Relaxed crystal structures

Cs2TlSrBr5 (I4/mcm), relaxed in r2SCAN:
{"group": "I4/mcm", "cell": {"a": 9.059, "c": 18.075}, "sites": [["Cs", "8h", 0.1499, 0.6499, 0], ["Tl", "4a", 0, 0, 0.25], ["Sr", "4b", 0, 0.5, 0.25], ["Br", "4c", 0, 0, 0], ["Br", "16l", 0.1792, 0.6792, 0.3478]]}

Cs2TlSrBr5 (Cmc21), relaxed in r2SCAN:
{"group": "Cmc2_1", "cell": {"a": 12.625, "b": 14.909, "c": 8.113}, "sites": [["Cs", "8b", 0.2259, 0.128, 0], ["Tl", "4a", 0, 0.4182, 0.0118], ["Sr", "4a", 0, 0.1432, 0.5107], ["Br", "4a", 0, 0.0282, 0.2092], ["Br", "4a", 0, 0.2436, 0.8304], ["Br", "4a", 0, 0.3284, 0.3516], ["Br", "8b", 0.2414, 0.1238, 0.5095]]}

Cs2TlSrBr5 (Ima2), relaxed in r2SCAN:
{"group": "Ima2", "cell": {"a": 24.235, "b": 8.722, "c": 8.006}, "sites": [["Cs", "8c", 0.1085, 0.0225, 0.5], ["Sr", "4a", 0, 0, -0.0004], ["Tl", "4b", 0.25, 0.9413, 0.9646], ["Br", "8c", 0.9837, 0.2503, 0.2493], ["Br", "8c", 0.1224, 0.0613, -0.0002], ["Br", "4b", 0.25, 0.9038, 0.5735]]}

Cs2TlSrBr5 (P-1), relaxed in r2SCAN:
{"group": "P-1", "cell": {"a": 9.114, "b": 10.102, "c": 10.573, "alpha": 102.14, "beta": 78.89, "gamma": 70.02}, "sites": [["Sr", "2i", 0.8874, 0.1922, 0.2019], ["Br", "2i", 0.8565, 0.1271, 0.9118], ["Br", "2i", 0.6201, 0.5078, 0.295], ["Br", "2i", 0.9902, 0.2132, 0.4757], ["Br", "2i", 0.1281, 0.3226, 0.1248], ["Br", "2i", 0.6455, 0.0844, 0.3487], ["Cs", "2i", 0.1268, 0.2973, 0.791], ["Cs", "2i", 0.7023, 0.6077, 0.615], ["Tl", "2i", 0.2898, 0.8664, 0.3664]]}

Cs2TlSrBr5 (Cmc21), relaxed in r2SCAN:
{"group": "Cmc2_1", "cell": {"a": 12.335, "b": 10.997, "c": 11.178}, "sites": [["Cs", "8b", 0.2427, 0.2478, 0], ["Tl", "4a", 0, 0.4643, 0.359], ["Sr", "4a", 0, 0.0006, 0.7446], ["Br", "4a", 0, 0.0947, 0.4934], ["Br", "4a", 0, 0.2644, 0.1669], ["Br", "4a", 0, 0.2681, 0.7979], ["Br", "8b", 0.2493, 0.0034, 0.7551]]}

Cs2TlSrBr5 (C2), relaxed in r2SCAN:
{"group": "C2", "cell": {"a": 14.67, "b": 7.987, "c": 14.708, "beta": 118.43}, "sites": [["Cs", "2a", 0, 0, 0], ["Cs", "2b", 0, 0.4683, 0.5], ["Cs", "4c", 0.2319, 0.9955, 0.7661], ["Tl", "4c", 0.1655, 0.9911, 0.4171], ["Sr", "4c", 0.1028, 0.491, 0.8582], ["Br", "2a", 0, 0.486, 0], ["Br", "2b", 0, 0.9849, 0.5], ["Br", "4c", 0.0036, 0.1619, 0.7675], ["Br", "4c", 0.0872, 0.6435, 0.3234], ["Br", "4c", 0.2155, 0.7936, 0.9807], ["Br", "4c", 0.2281, 0.5062, 0.744]]}

Cs2TlSrBr5 (Pmc21), relaxed in r2SCAN:
{"group": "Pmc2_1", "cell": {"a": 6.216, "b": 14.983, "c": 8.028}, "sites": [["Cs", "2a", 0, 0.1337, 0], ["Cs", "2a", 0, 0.3527, 0.4507], ["Tl", "2b", 0.5, 0.0756, 0.4517], ["Sr", "2b", 0.5, 0.3655, 0.9425], ["Br", "2a", 0, 0.1063, 0.4643], ["Br", "2a", 0, 0.3757, 0.9463], ["Br", "2b", 0.5, 0.184, 0.7744], ["Br", "2b", 0.5, 0.2502, 0.2495], ["Br", "2b", 0.5, 0.4554, 0.6094]]}

Cs2TlSrBr5 (P21), relaxed in r2SCAN:
{"group": "P2_1", "cell": {"a": 9.174, "b": 9.129, "c": 9.401, "beta": 93.97}, "sites": [["Sr", "2a", 0.8673, 0.25, 0.156], ["Br", "2a", 1.0391, 1.0075, 0.0207], ["Br", "2a", 0.7311, -0.0004, 0.3101], ["Br", "2a", 0.7485, 0.4425, 0.3783], ["Br", "2a", 0.1589, 0.3119, 0.3204], ["Br", "2a", 0.6386, 0.1922, 0.906], ["Tl", "2a", 0.3084, 0.3587, 0.0201], ["Cs", "2a", 0.9646, 0.2158, 0.6573], ["Cs", "2a", 0.5147, 0.7199, 0.4662]]}

Cs2TlSrBr5 (C2/m), relaxed in r2SCAN:
{"group": "C2/m", "cell": {"a": 11.784, "b": 24.51, "c": 8.367, "beta": 134.4}, "sites": [["Cs", "8j", 0.232, 0.1437, 0.4657], ["Tl", "4i", 0.3065, 0, 0.1195], ["Sr", "4e", 0.25, 0.25, 0], ["Br", "4g", 0, 0.2728, 0], ["Br", "4h", 0, 0.2501, 0.5], ["Br", "4i", 0.3204, 0, 0.5024], ["Br", "8j", 0.2043, 0.1292, 0.9994]]}

Cs2TlSrBr5 (P21/m), relaxed in r2SCAN:
{"group": "P2_1/m", "cell": {"a": 9.452, "b": 9.861, "c": 8.5, "beta": 66.16}, "sites": [["Sr", "2e", 0.0446, 0.25, -0.0784], ["Br", "4f", 0.8908, 0.0509, 0.2383], ["Br", "2e", 0.7434, 0.25, 0.8697], ["Br", "2e", 0.2914, 0.25, 1.0747], ["Br", "2e", 0.3517, 0.25, 0.5738], ["Cs", "4f", 0.4955, 0.0076, 0.2409], ["Tl", "2e", -0.0173, 0.75, 0.5583]]}

Cs2TlSrBr5 (Pm), relaxed in r2SCAN:
{"group": "Pm", "cell": {"a": 9.705, "b": 4.602, "c": 12.463, "beta": 45.49}, "sites": [["Sr", "1a", 0, 0, 0], ["Br", "1b", 0.8227, 0.5, 0.2355], ["Br", "1b", 0.1523, 0.5, 0.7719], ["Br", "1a", 0.3454, 0, 0.9546], ["Br", "1a", 0.6022, 0, 0.1121], ["Br", "1a", 0.0553, 0, 0.5263], ["Cs", "1b", 0.193, 0.5, 0.2479], ["Cs", "1b", 0.7303, 0.5, 0.8189], ["Tl", "1a", 0.4273, 0, 0.4555]]}

Cs2TlSrBr5 (Cmc21), relaxed in r2SCAN+rVV10:
{"group": "Cmc2_1", "cell": {"a": 12.447, "b": 14.759, "c": 7.905}, "sites": [["Cs", "8b", 0.2265, 0.1275, 0], ["Tl", "4a", 0, 0.4261, 0.0006], ["Sr", "4a", 0, 0.146, 0.5054], ["Br", "4a", 0, 0.0252, 0.2073], ["Br", "4a", 0, 0.2465, 0.8304], ["Br", "4a", 0, 0.331, 0.3425], ["Br", "8b", 0.2431, 0.1239, 0.5032]]}

Cs2TlSrBr5 (P21/m), relaxed in r2SCAN+rVV10:
{"group": "P2_1/m", "cell": {"a": 9.366, "b": 9.793, "c": 8.299, "beta": 64.9}, "sites": [["Sr", "2e", 0.0448, 0.25, 0.9287], ["Br", "4f", 0.8899, 0.0482, 0.2531], ["Br", "2e", 0.7377, 0.25, 0.8887], ["Br", "2e", 0.2918, 0.25, 0.0786], ["Br", "2e", 0.3592, 0.25, 0.5746], ["Cs", "4f", 0.4832, 0.0028, 0.2475], ["Tl", "2e", 0.9811, 0.75, 0.5402]]}

Cs2TlSrBr5 (P21), relaxed in r2SCAN:
{"group": "P2_1", "cell": {"a": 8.886, "b": 9.067, "c": 9.533, "beta": 114.48}, "sites": [["Cs", "2a", 0.0463, 0, 0.1033], ["Cs", "2a", 0.4127, 0.0682, 0.9142], ["Tl", "2a", 0.0737, 0.3584, 0.5098], ["Sr", "2a", 0.423, 0.7018, 0.5403], ["Br", "2a", 0.0677, 0.6456, 0.2879], ["Br", "2a", 0.2219, 0.6979, 0.7572], ["Br", "2a", 0.2805, 0.0324, 0.5114], ["Br", "2a", 0.308, 0.3194, 0.1687], ["Br", "2a", 0.4986, 0.885, 0.2919]]}

Cs2RbSrBr5 (P21), relaxed in r2SCAN:
{"group": "P2_1", "cell": {"a": 8.995, "b": 9.192, "c": 9.529, "beta": 114.5}, "sites": [["Cs", "2a", 0.048, 0, 0.1015], ["Cs", "2a", 0.4181, 0.0609, 0.917], ["Rb", "2a", 0.0831, 0.365, 0.515], ["Sr", "2a", 0.4259, 0.7065, 0.5425], ["Br", "2a", 0.0777, 0.6501, 0.2866], ["Br", "2a", 0.2274, 0.6905, 0.7592], ["Br", "2a", 0.2872, 0.033, 0.5138], ["Br", "2a", 0.3052, 0.3143, 0.1629], ["Br", "2a", 0.5008, 0.8864, 0.2942]]}

Cs2RbSrBr5 (P21/m), relaxed in r2SCAN:
{"group": "P2_1/m", "cell": {"a": 9.54, "b": 9.742, "c": 8.609, "beta": 67.93}, "sites": [["Sr", "2e", 0.043, 0.25, -0.0566], ["Br", "4f", 0.901, 0.0407, 0.2371], ["Br", "2e", 0.7496, 0.25, 0.8707], ["Br", "2e", 0.2978, 0.25, 1.0769], ["Br", "2e", 0.3547, 0.25, 0.5693], ["Cs", "4f", 0.5152, 0.0123, 0.2301], ["Rb", "2e", -0.0303, 0.75, 0.5261]]}
